Relaxed surfaces of Ba4Ir2O9 (P321)

Miller indices refer to the conventional cell with roughly a = 10.1 Å, c = 8.4 Å. A slab's termination, or an adsorbate's site, needn't be the most stable one. Unless it was free, the lattice is the bulk crystal's, which may come from another functional.

A (0001) slab with CH3 added as an adsorbate (Ba24CH3Ir12O54, net moment 0.7 μB), relaxed in RPBE with the first 42 atoms held:
94
Lattice="10.1938 0 0 0 17.6737 0 0 0 23.4856" pbc="T T F"
O 4.186 1.901 5.779
O 9.283 10.738 5.779
Ir 4.872 2.601 7.255
Ba 8.766 3.273 7.343
Ba 2.916 5.949 7.334
Ba 8.654 8.332 7.266
Ir 9.969 11.438 7.255
Ba 3.669 12.11 7.343
Ba 8.013 14.786 7.334
Ba 3.557 17.169 7.266
O 0.845 4.392 7.376
O 8.379 5.835 7.411
O 0.837 7.378 7.365
O 5.942 13.229 7.376
O 3.282 14.672 7.411
O 5.934 16.215 7.365
O 6.484 2.102 7.97
O 1.387 10.939 7.97
O 4.012 3.801 8.333
O 9.108 12.638 8.332
Ir 10.175 5.882 8.458
Ir 5.078 14.719 8.458
O 1.693 0.064 9.507
O 9.295 1.444 9.508
O 4.301 7.351 9.503
O 6.79 8.901 9.507
O 4.198 10.281 9.508
O 9.398 16.187 9.503
Ba 1.609 2.962 9.742
O 9.285 4.577 9.745
O 1.595 5.773 9.743
Ba 6.843 5.965 9.742
O 9.506 7.345 9.744
Ba 1.737 8.763 9.742
Ba 6.706 11.799 9.742
O 4.188 13.413 9.745
O 6.692 14.61 9.743
Ba 1.746 14.802 9.742
O 4.41 16.182 9.744
Ba 6.834 17.6 9.742
Ir 0.002 0.005 10.498
Ir 5.099 8.842 10.498
Ir 10.188 5.899 11.108
Ir 5.099 14.734 11.097
O 5.998 1.583 11.632
O 5.8 4.428 11.606
O 0.902 10.404 11.645
O 0.729 13.246 11.587
O 3.432 2.819 11.651
O 8.543 11.662 11.653
Ba 8.464 14.745 11.844
O 8.669 0.018 11.907
O 0.783 1.327 11.898
Ba 8.543 2.968 11.913
Ba 3.353 5.93 11.893
O 5.85 7.516 11.894
Ba 8.495 8.792 11.926
O 3.576 8.856 11.898
O 5.871 10.155 11.896
Ba 3.461 11.788 11.89
O 0.754 16.338 11.886
Ba 3.397 17.628 11.915
O 0.758 4.456 12.149
O 8.542 5.953 12.136
O 5.866 13.287 12.143
O 3.458 14.782 12.143
O 0.848 7.277 12.17
O 5.964 16.103 12.165
Ir 5.082 2.959 12.689
Ir 0.002 11.79 12.694
Ir 0.046 0.08 13.302
Ir 5.101 8.848 13.337
O 4.392 1.51 13.847
O 6.7 3.092 13.818
O 4.174 4.306 13.82
O 1.629 11.915 13.811
O 9.301 13.169 13.801
Ba 6.782 0.412 13.932
O 9.497 10.356 13.859
Ba 1.453 14.552 13.872
Ba 2.023 2.755 13.983
Ba 6.453 5.719 13.959
Ba 1.712 9.226 13.971
Ba 7.121 11.608 13.961
O 9.392 1.504 14.233
O 4.202 7.459 14.246
O 6.759 8.775 14.24
O 4.344 10.321 14.245
O 1.695 17.555 14.227
O 9.31 16.356 14.521
C 9.448 16.513 15.928
H 0.315 16.545 16.243
H 9.004 17.461 16.29
H 8.95 15.666 16.433

A (0001) slab with CH3 added as an adsorbate (Ba24CH3Ir12O54, net moment 1 μB), relaxed in RPBE with the first 42 atoms held:
94
Lattice="10.1938 0 0 0 17.6737 0 0 0 23.4856" pbc="T T F"
O 4.186 1.901 5.779
O 9.283 10.738 5.779
Ir 4.872 2.601 7.255
Ba 8.766 3.273 7.343
Ba 2.916 5.949 7.334
Ba 8.654 8.332 7.266
Ir 9.969 11.438 7.255
Ba 3.669 12.11 7.343
Ba 8.013 14.786 7.334
Ba 3.557 17.169 7.266
O 0.845 4.392 7.376
O 8.379 5.835 7.411
O 0.837 7.378 7.365
O 5.942 13.229 7.376
O 3.282 14.672 7.411
O 5.934 16.215 7.365
O 6.484 2.102 7.97
O 1.387 10.939 7.97
O 4.012 3.801 8.333
O 9.108 12.638 8.332
Ir 10.175 5.882 8.458
Ir 5.078 14.719 8.458
O 1.693 0.064 9.507
O 9.295 1.444 9.508
O 4.301 7.351 9.503
O 6.79 8.901 9.507
O 4.198 10.281 9.508
O 9.398 16.187 9.503
Ba 1.609 2.962 9.742
O 9.285 4.577 9.745
O 1.595 5.773 9.743
Ba 6.843 5.965 9.742
O 9.506 7.345 9.744
Ba 1.737 8.763 9.742
Ba 6.706 11.799 9.742
O 4.188 13.413 9.745
O 6.692 14.61 9.743
Ba 1.746 14.802 9.742
O 4.41 16.182 9.744
Ba 6.834 17.6 9.742
Ir 0.002 0.005 10.498
Ir 5.099 8.842 10.498
Ir 10.18 5.902 11.085
Ir 5.096 14.726 11.108
O 5.763 4.368 11.609
O 0.726 13.232 11.614
O 0.912 10.394 11.652
O 8.545 11.638 11.657
O 0.799 1.371 11.843
O 5.945 1.512 11.809
O 3.444 2.702 11.826
O 0.795 16.296 11.848
O 8.623 0.015 11.851
Ba 8.549 2.972 11.896
Ba 3.321 5.973 11.931
O 5.837 7.495 11.889
Ba 8.504 8.781 11.916
O 3.572 8.855 11.899
O 5.869 10.145 11.901
Ba 3.445 11.8 11.913
Ba 8.478 14.726 11.854
Ba 3.391 17.602 11.944
O 8.517 5.939 12.129
O 5.866 13.275 12.14
O 3.461 14.775 12.149
O 0.748 4.445 12.16
O 0.844 7.263 12.182
O 5.961 16.093 12.181
Ir -0.001 11.769 12.704
Ir 5.123 2.999 12.775
Ir 0.028 0.004 13.22
Ir 5.094 8.84 13.332
O 1.616 11.904 13.835
O 9.282 13.124 13.823
Ba 6.977 0.246 13.93
Ba 1.801 2.836 13.895
O 6.726 3.137 13.878
O 4.19 4.311 13.882
O 9.496 10.323 13.861
Ba 6.505 5.807 13.966
Ba 1.706 9.215 13.982
Ba 7.121 11.581 13.973
Ba 1.345 14.551 13.954
O 4.441 1.452 14.182
O 9.456 1.485 14.162
O 4.191 7.443 14.238
O 6.755 8.738 14.24
O 9.316 16.299 14.173
O 1.675 17.64 14.161
O 4.348 10.308 14.255
C 4.465 1.71 15.573
H 4.217 2.763 15.811
H 5.465 1.549 16.038
H 3.752 1.037 16.085
